Relaxed crystal structures

BaMgMoO5 (P63/mmc), relaxed in r2SCAN:
{"group": "P6_3/mmc", "cell": {"a": 6.195, "c": 7.625}, "sites": [["Ba", "2a", 0, 0, 0], ["Mg", "2c", "1/3", "2/3", 0.25], ["Mo", "2d", "1/3", "2/3", 0.75], ["O", "4f", "1/3", "2/3", 0.0033], ["O", "6h", 0.8344, 0.6688, 0.25]]}

BaMgMoO5 (P-1), relaxed in r2SCAN:
{"group": "P-1", "cell": {"a": 5.605, "b": 5.672, "c": 31.234, "alpha": 87.37, "beta": 89.59, "gamma": 90.15}, "sites": [["Mg", "2i", 0.362, 0.3621, 0.051], ["Mg", "2i", 0.8662, 0.3682, 0.0323], ["Mg", "2i", 0.3767, 0.8639, 0.0404], ["Mg", "2i", 0.8673, 0.8678, 0.0315], ["O", "2i", 0.1213, 0.1165, 0.0346], ["O", "2i", 0.6147, 0.1236, 0.0353], ["O", "2i", 0.1295, 0.6143, 0.0332], ["O", "2i", 0.6357, 0.6093, 0.0555], ["Mo", "2i", 0.2611, 0.1034, 0.148], ["Ba", "2i", 0.7465, 0.5955, 0.1402], ["O", "2i", 0.3812, 0.8916, 0.1149], ["O", "2i", 0.1884, 0.3521, 0.1144], ["O", "2i", 0.4909, 0.2077, 0.1811], ["O", "2i", 1.0002, 0.9775, 0.1729], ["Mo", "2i", 0.259, 0.5637, 0.2444], ["Ba", "2i", 0.7613, 0.0633, 0.2464], ["O", "2i", 0.4872, 0.6997, 0.2122], ["O", "2i", 1.0271, 0.4537, 0.2124], ["O", "2i", 0.3793, 0.3272, 0.2764], ["O", "2i", 0.1376, 0.7848, 0.2764], ["Mo", "2i", 0.756, 0.5382, 0.3477], ["Ba", "2i", 0.2563, 0.0386, 0.3471], ["O", "2i", 0.8788, 0.3161, 0.3161], ["O", "2i", 0.6356, 0.776, 0.3161], ["O", "2i", 0.9872, 0.6521, 0.3792], ["O", "2i", 0.5225, 0.4086, 0.3793], ["Mo", "2i", 0.7521, 0.0128, 0.449], ["Ba", "2i", 0.252, 0.5128, 0.4492], ["O", "2i", 0.9857, 0.1419, 0.4173], ["O", "2i", 0.5211, 0.8997, 0.4173], ["O", "2i", 0.8719, 0.7747, 0.4807], ["O", "2i", 0.6297, 0.2351, 0.4807]]}

BaMgMoO5 (P21/c), relaxed in r2SCAN:
{"group": "P2_1/a", "cell": {"a": 7.839, "b": 9.435, "c": 7.15, "beta": 116.36}, "sites": [["Ba", "4e", 0.2283, 0.4189, 0.2597], ["Mo", "4e", 0.54, 0.2545, 0.7521], ["Mg", "4e", 0.738, 0.4468, 0.2455], ["O", "4e", 0.7568, 0.2993, 0.7502], ["O", "4e", 0.904, 0.3162, 0.4755], ["O", "4e", 0.0975, 0.1937, 0.0289], ["O", "4e", 0.4247, 0.4376, 0.6689], ["O", "4e", 0.6034, 0.0625, 0.8454]]}

BaMgMoO5 (P-1), relaxed in r2SCAN:
{"group": "P-1", "cell": {"a": 5.633, "b": 5.605, "c": 39.665, "alpha": 88.04, "beta": 91.96, "gamma": 88.04}, "sites": [["Mg", "2i", 0.3845, 0.3637, 0.0417], ["Mg", "2i", 0.8814, 0.3686, 0.0266], ["Mg", "2i", 0.382, 0.8681, 0.0266], ["Mg", "2i", 0.8867, 0.8653, 0.0424], ["O", "2i", 0.1365, 0.1143, 0.0445], ["O", "2i", 0.6329, 0.1172, 0.0253], ["O", "2i", 0.1298, 0.6202, 0.0253], ["O", "2i", 0.6349, 0.6145, 0.0409], ["Mo", "2i", 0.1506, 0.1007, 0.1003], ["Mg", "2i", 0.6469, 0.6021, 0.0902], ["O", "2i", 0.3913, 0.332, 0.0937], ["O", "2i", 0.9069, 0.3415, 0.0985], ["O", "2i", 0.3922, 0.8594, 0.0986], ["O", "2i", 0.9058, 0.8714, 0.094], ["O", "2i", 0.1625, 0.0893, 0.1471], ["Ba", "2i", 0.6606, 0.0898, 0.1399], ["Mo", "2i", 0.6809, 0.5693, 0.2223], ["Ba", "2i", 0.1794, 0.0711, 0.2158], ["O", "2i", 0.7926, 0.3473, 0.1962], ["O", "2i", 0.556, 0.8041, 0.1961], ["O", "2i", 0.9249, 0.6893, 0.2449], ["O", "2i", 0.4482, 0.4383, 0.2449], ["Mo", "2i", 0.6996, 0.0506, 0.2978], ["Ba", "2i", 0.2, 0.5501, 0.2994], ["O", "2i", 0.9212, 0.1799, 0.2729], ["O", "2i", 0.4656, 0.9337, 0.2729], ["O", "2i", 0.8301, 0.813, 0.3234], ["O", "2i", 0.5818, 0.2752, 0.3234], ["Mo", "2i", 0.2199, 0.0301, 0.3794], ["Ba", "2i", 0.7199, 0.5302, 0.3792], ["O", "2i", 0.3373, 0.8022, 0.3543], ["O", "2i", 0.0899, 0.2705, 0.3543], ["O", "2i", 0.4569, 0.1416, 0.4041], ["O", "2i", -0.0047, 0.9062, 0.4041], ["Mo", "2i", 0.24, 0.51, 0.4598], ["Ba", "2i", 0.7399, 0.0101, 0.4596], ["O", "2i", 0.4647, 0.6331, 0.435], ["O", "2i", 0.003, 0.3993, 0.435], ["O", "2i", 0.3692, 0.2695, 0.485], ["O", "2i", 0.1233, 0.738, 0.485]]}

BaMgMoO5 (P-1), relaxed in r2SCAN:
{"group": "P-1", "cell": {"a": 8.088, "b": 6.947, "c": 9.856, "alpha": 73.35, "beta": 91.72, "gamma": 81.45}, "sites": [["Mg", "2i", 0.9153, 0.8838, 0.9205], ["Mg", "2i", 0.8597, 0.4555, 0.9216], ["O", "2i", -0.0348, 0.1832, 0.8883], ["O", "2i", 0.034, 0.6411, 0.8756], ["Ba", "2i", 0.2757, 0.5058, 0.7638], ["Ba", "2i", 0.7634, 0.8783, 0.5393], ["Mo", "2i", 0.9, 0.2631, 0.676], ["O", "2i", 0.7941, 1.0405, 0.735], ["O", "2i", 0.7798, 0.4949, 0.6882], ["O", "2i", 0.1202, 0.2675, 0.6578], ["O", "2i", 0.8678, 0.25, 0.4937], ["Mo", "2i", 0.4966, 0.853, 0.8751], ["O", "2i", 0.7075, 0.7222, 0.9412], ["O", "2i", 0.3578, 0.7024, -0.0291], ["O", "2i", 0.4639, 0.8415, 0.697], ["O", "2i", 0.4491, 0.1109, 0.8657]]}

BaMgMoO5 (C2/m), relaxed in r2SCAN:
{"group": "C2/m", "cell": {"a": 5.637, "b": 80.85, "c": 5.553, "beta": 90.49}, "sites": [["Mg", "4i", 0.6731, 0, 0.3174], ["O", "4i", 0.3162, 0, 0.3211], ["Mg", "8j", 0.1737, 0.0205, 0.186], ["O", "8j", 0.8186, 0.0195, 0.1743], ["Mg", "8j", 0.667, 0.038, 0.3157], ["O", "8j", 0.3188, 0.0403, 0.3319], ["Mo", "4g", 0, 0.071, 0], ["Ba", "4h", 0, 0.5726, 0.5], ["O", "8j", 0.7847, 0.0593, 0.1574], ["O", "8j", 0.1378, 0.0839, 0.2177], ["Mo", "4g", 0, 0.6117, 0], ["Ba", "4h", 0, 0.1113, 0.5], ["O", "8j", 0.6246, 0.0996, 0.2347], ["O", "8j", 0.2693, 0.1239, 0.1232], ["Mo", "4h", 0, 0.6509, 0.5], ["Ba", "4g", 0, 0.151, 0], ["O", "8j", 0.2675, 0.1387, 0.6204], ["O", "8j", 0.6202, 0.1632, 0.7344], ["Mo", "4h", 0, 0.1907, 0.5], ["Ba", "4g", 0, 0.6906, 0], ["O", "8j", 0.1205, 0.1784, 0.7347], ["O", "8j", 0.768, 0.2028, 0.6202], ["Mo", "4g", 0, 0.2302, 0], ["Ba", "4h", 0, 0.7302, 0.5], ["O", "8j", 0.7681, 0.218, 0.1203], ["O", "8j", 0.1207, 0.2425, 0.2346]]}

MgO (P42/mnm), relaxed in r2SCAN:
{"group": "P4_2/mnm", "cell": {"a": 5.498, "c": 3.267}, "sites": [["Mg", "4f", 0.3208, 0.3208, 0], ["O", "4g", 0.3163, 0.6837, 0]]}

BaMgWO5 (P-1), relaxed in r2SCAN:
{"group": "P-1", "cell": {"a": 5.63, "b": 5.685, "c": 31.182, "alpha": 92.75, "beta": 92.12, "gamma": 90.75}, "sites": [["Mg", "2i", 0.3887, 0.6378, 0.032], ["Mg", "2i", 0.8927, 0.6306, 0.0382], ["Mg", "2i", 0.3785, 0.1438, 0.0513], ["Mg", "2i", 0.8792, 0.1275, 0.0321], ["O", "2i", 0.138, 0.3787, 0.0319], ["O", "2i", 0.6288, 0.3774, 0.0357], ["O", "2i", 0.1431, 0.8892, 0.0334], ["O", "2i", 0.643, 0.8861, 0.0562], ["W", "2i", 0.175, 0.4112, 0.1491], ["Ba", "2i", 0.6766, 0.9007, 0.1423], ["O", "2i", 0.3139, 0.1923, 0.1161], ["O", "2i", 0.0335, 0.6121, 0.1155], ["O", "2i", 0.4078, 0.5641, 0.1801], ["O", "2i", -0.0518, 0.2727, 0.1783], ["W", "2i", 0.1966, 0.9322, 0.2449], ["Ba", "2i", 0.6962, 0.4323, 0.2469], ["O", "2i", 0.416, 0.0606, 0.2129], ["O", "2i", -0.0388, 0.789, 0.2131], ["O", "2i", 0.3317, 0.7177, 0.2775], ["O", "2i", 0.0758, 0.165, 0.2773], ["W", "2i", 0.7181, 0.9594, 0.3478], ["Ba", "2i", 0.218, 0.4595, 0.3473], ["O", "2i", 0.8362, 0.722, 0.3161], ["O", "2i", 0.5869, 0.1801, 0.3161], ["O", "2i", 0.9559, 0.0942, 0.3799], ["O", "2i", 0.4939, 0.8417, 0.3799], ["W", "2i", 0.7393, 0.4864, 0.4491], ["Ba", "2i", 0.2394, 0.9865, 0.4493], ["O", "2i", 0.964, 0.6035, 0.417], ["O", "2i", 0.5012, 0.3523, 0.4169], ["O", "2i", 0.8697, 0.2662, 0.481], ["O", "2i", 0.6223, 0.7236, 0.481]]}

BaMgWO5 (P21/c), relaxed in r2SCAN:
{"group": "P2_1/a", "cell": {"a": 7.705, "b": 9.492, "c": 7.131, "beta": 115.39}, "sites": [["Ba", "4e", 0.2326, 0.419, 0.2586], ["W", "4e", 0.5321, 0.2532, 0.752], ["Mg", "4e", 0.7398, 0.4441, 0.2466], ["O", "4e", 0.758, 0.2989, 0.7503], ["O", "4e", 0.906, 0.3151, 0.4738], ["O", "4e", 0.0957, 0.1933, 0.0302], ["O", "4e", 0.4232, 0.4372, 0.668], ["O", "4e", 0.6013, 0.0628, 0.8439]]}

BaMgMoO5 (P212121), relaxed in r2SCAN:
{"group": "P2_12_12_1", "cell": {"a": 5.187, "b": 5.504, "c": 17.064}, "sites": [["Ba", "4a", 0.1715, 0.0601, 0.1515], ["Mg", "4a", 0.2211, 0.4862, 0.9969], ["Mo", "4a", 0.2467, 0.9205, 0.8976], ["O", "4a", 0.0002, 0.266, 0.4612], ["O", "4a", 0.0704, 0.5513, 0.6014], ["O", "4a", 0.1033, 0.0056, 0.3076], ["O", "4a", 0.1052, 0.8243, 0.4592], ["O", "4a", 0.1381, 0.6034, 0.8792]]}
